Relaxed point defects in Zr3Co4Ge4 (Immm)

Each is one defect in a periodic cell, named by the atoms that it adds and removes. Nearby atoms may have rearranged, and its site needn't be the most stable one. Unless it was free, the lattice is the bulk crystal's, which may come from another functional.

One Zr vacancy (Co24Ge24Zr17, net moment 1.8 μB), relaxed in r2SCAN:
65
Lattice="-5.8517 -3.273 -6.4872 5.8517 -3.273 -6.4872 0 -13.073 -0.0094" pbc="T T T"
Ge 0 -17.645 -12.976
Ge 0 -11.138 -12.973
Co 0 -18.302 -10.675
Co 0 -11.81 -10.682
Co 0 -7.857 -10.67
Co 0 -14.411 -10.649
Ge -1.959 -13.075 -10.186
Ge 1.959 -13.075 -10.186
Ge -1.923 -6.536 -10.162
Ge 1.923 -6.536 -10.162
Ge 0 -9.84 -9.29
Ge 0 -16.354 -9.185
Co -1.986 -15.062 -8.805
Co 1.986 -15.062 -8.805
Co -1.952 -11.103 -8.777
Co 1.952 -11.103 -8.777
Co -1.935 -8.508 -8.781
Co 1.935 -8.508 -8.781
Co -1.987 -4.532 -8.773
Co 1.987 -4.532 -8.773
Zr -3.898 -13.074 -8.169
Zr 0 -13.112 -8.167
Zr 3.898 -13.074 -8.169
Zr -3.907 -6.545 -8.169
Zr 3.907 -6.545 -8.169
Zr 0 -6.494 -8.138
Ge -1.881 -14.451 -6.494
Ge 1.881 -14.451 -6.494
Ge -1.953 -11.801 -6.499
Ge 1.953 -11.801 -6.499
Zr -3.889 -9.809 -6.492
Zr 0 -9.809 -6.492
Zr 3.889 -9.809 -6.492
Ge -1.953 -7.818 -6.484
Ge 1.953 -7.818 -6.484
Ge -1.881 -5.167 -6.49
Ge 1.881 -5.167 -6.49
Zr -3.923 -3.273 -6.487
Zr 3.923 -3.273 -6.487
Zr -3.907 -13.074 -4.815
Zr 0 -13.125 -4.846
Zr 3.907 -13.074 -4.815
Zr -3.898 -6.545 -4.815
Zr 0 -6.507 -4.817
Zr 3.898 -6.545 -4.815
Co -1.987 -15.087 -4.21
Co 1.987 -15.087 -4.21
Co -1.935 -11.111 -4.203
Co 1.935 -11.111 -4.203
Co -1.952 -8.516 -4.206
Co 1.952 -8.516 -4.206
Co -1.986 -4.557 -4.179
Co 1.986 -4.557 -4.179
Ge 0 -3.265 -3.798
Ge 0 -9.778 -3.694
Ge -1.923 -13.083 -2.821
Ge 1.923 -13.083 -2.821
Ge -1.959 -6.544 -2.798
Ge 1.959 -6.544 -2.798
Co 0 -11.762 -2.314
Co 0 -7.809 -2.302
Co 0 -5.208 -2.334
Co 0 -1.317 -2.309
Ge 0 -8.481 -0.011
Ge 0 -1.974 -0.008

One Co vacancy (Co23Ge24Zr18, net moment 1.6 μB), relaxed in r2SCAN:
65
Lattice="-5.8517 -3.273 -6.4872 5.8517 -3.273 -6.4872 0 -13.073 -0.0094" pbc="T T T"
Ge 0 -17.612 -12.974
Ge 0 -15.01 -12.969
Ge 0 -11.156 -12.962
Co 0 -18.26 -10.673
Co 0 -11.826 -10.675
Co 0 -7.842 -10.676
Ge -1.886 -13.152 -10.22
Ge 1.886 -13.152 -10.22
Ge -1.937 -6.515 -10.172
Ge 1.937 -6.515 -10.172
Ge 0 -16.235 -9.299
Ge 0 -9.826 -9.298
Co -1.937 -11.13 -8.813
Co 1.937 -11.13 -8.813
Co -1.95 -8.503 -8.798
Co 1.95 -8.503 -8.798
Co -1.935 -4.539 -8.764
Co 1.935 -4.539 -8.764
Co -2.006 -15.064 -8.748
Co 2.006 -15.064 -8.748
Zr -3.888 -13.053 -8.194
Zr 0 -13.14 -8.197
Zr 3.888 -13.053 -8.194
Zr -3.9 -6.541 -8.167
Zr 0 -6.518 -8.161
Zr 3.9 -6.541 -8.167
Zr -3.933 -16.335 -6.482
Zr 0 -16.344 -6.505
Zr 3.933 -16.335 -6.482
Ge -1.97 -14.383 -6.47
Ge 1.97 -14.383 -6.47
Ge -1.931 -11.781 -6.516
Ge 1.931 -11.781 -6.516
Zr -3.872 -9.809 -6.52
Zr 0 -9.816 -6.507
Zr 3.872 -9.809 -6.52
Ge -1.944 -7.849 -6.489
Ge 1.944 -7.849 -6.489
Ge -1.962 -5.226 -6.49
Ge 1.962 -5.226 -6.49
Zr -3.886 -13.055 -4.799
Zr 0 -13.085 -4.821
Zr 3.886 -13.055 -4.799
Zr -3.909 -6.565 -4.817
Zr 3.909 -6.565 -4.817
Zr 0 -6.542 -4.819
Co -1.959 -15.06 -4.201
Co 1.959 -15.06 -4.201
Co -1.978 -11.122 -4.198
Co 1.978 -11.122 -4.198
Co -1.963 -8.542 -4.207
Co 1.963 -8.542 -4.207
Co -1.959 -4.579 -4.183
Co 1.959 -4.579 -4.183
Ge 0 -9.802 -3.716
Ge 0 -3.264 -3.697
Ge -1.932 -13.105 -2.79
Ge 1.932 -13.105 -2.79
Ge -1.964 -6.564 -2.811
Ge 1.964 -6.564 -2.811
Co 0 -11.755 -2.314
Co 0 -7.817 -2.3
Co 0 -5.246 -2.313
Co 0 -1.304 -2.288
Ge 0 -1.972 -0.004

One Ge vacancy (Co24Ge23Zr18, net moment 1 μB), relaxed in r2SCAN:
65
Lattice="-5.8517 -3.273 -6.4872 5.8517 -3.273 -6.4872 0 -13.073 -0.0094" pbc="T T T"
Ge 0 -11.121 -12.973
Co 0 -18.311 -10.655
Co 0 -14.399 -10.684
Co 0 -11.791 -10.688
Co 0 -7.818 -10.695
Ge -1.947 -13.059 -10.184
Ge 1.947 -13.059 -10.184
Ge -1.957 -6.511 -10.189
Ge 1.957 -6.511 -10.189
Ge 0 -16.362 -9.271
Ge 0 -9.814 -9.296
Co -1.946 -15.034 -8.807
Co 1.946 -15.034 -8.807
Co -1.956 -11.092 -8.782
Co 1.956 -11.092 -8.782
Co -1.947 -8.492 -8.802
Co 1.947 -8.492 -8.802
Co -1.968 -4.55 -8.753
Co 1.968 -4.55 -8.753
Zr -3.927 -13.103 -8.182
Zr 0 -13.087 -8.17
Zr 3.927 -13.103 -8.182
Zr -3.896 -6.534 -8.164
Zr 0 -6.51 -8.171
Zr 3.896 -6.534 -8.164
Zr 0 -16.332 -6.483
Ge -1.983 -14.392 -6.49
Ge 1.983 -14.392 -6.49
Ge -1.965 -11.78 -6.508
Ge 1.965 -11.78 -6.508
Zr -3.938 -9.837 -6.492
Zr 0 -9.818 -6.507
Zr 3.938 -9.837 -6.492
Ge -1.956 -7.858 -6.488
Ge 1.956 -7.858 -6.488
Ge -1.958 -5.223 -6.484
Ge 1.958 -5.223 -6.484
Zr -3.92 -3.286 -6.493
Zr 3.92 -3.286 -6.493
Zr -3.941 -13.128 -4.82
Zr 0 -13.076 -4.821
Zr 3.941 -13.128 -4.82
Zr -3.898 -6.548 -4.813
Zr 0 -6.547 -4.814
Zr 3.898 -6.548 -4.813
Co -1.936 -15.046 -4.196
Co 1.936 -15.046 -4.196
Co -1.981 -11.116 -4.218
Co 1.981 -11.116 -4.218
Co -1.953 -8.528 -4.206
Co 1.953 -8.528 -4.206
Co -1.949 -4.574 -4.179
Co 1.949 -4.574 -4.179
Ge 0 -9.806 -3.727
Ge 0 -3.248 -3.676
Ge -1.958 -13.067 -2.808
Ge 1.958 -13.067 -2.808
Ge -1.948 -6.551 -2.798
Ge 1.948 -6.551 -2.798
Co 0 -11.752 -2.358
Co 0 -7.847 -2.296
Co 0 -5.229 -2.306
Co 0 -1.24 -2.268
Ge 0 -8.607 -0.013
Ge 0 -1.963 -0.008
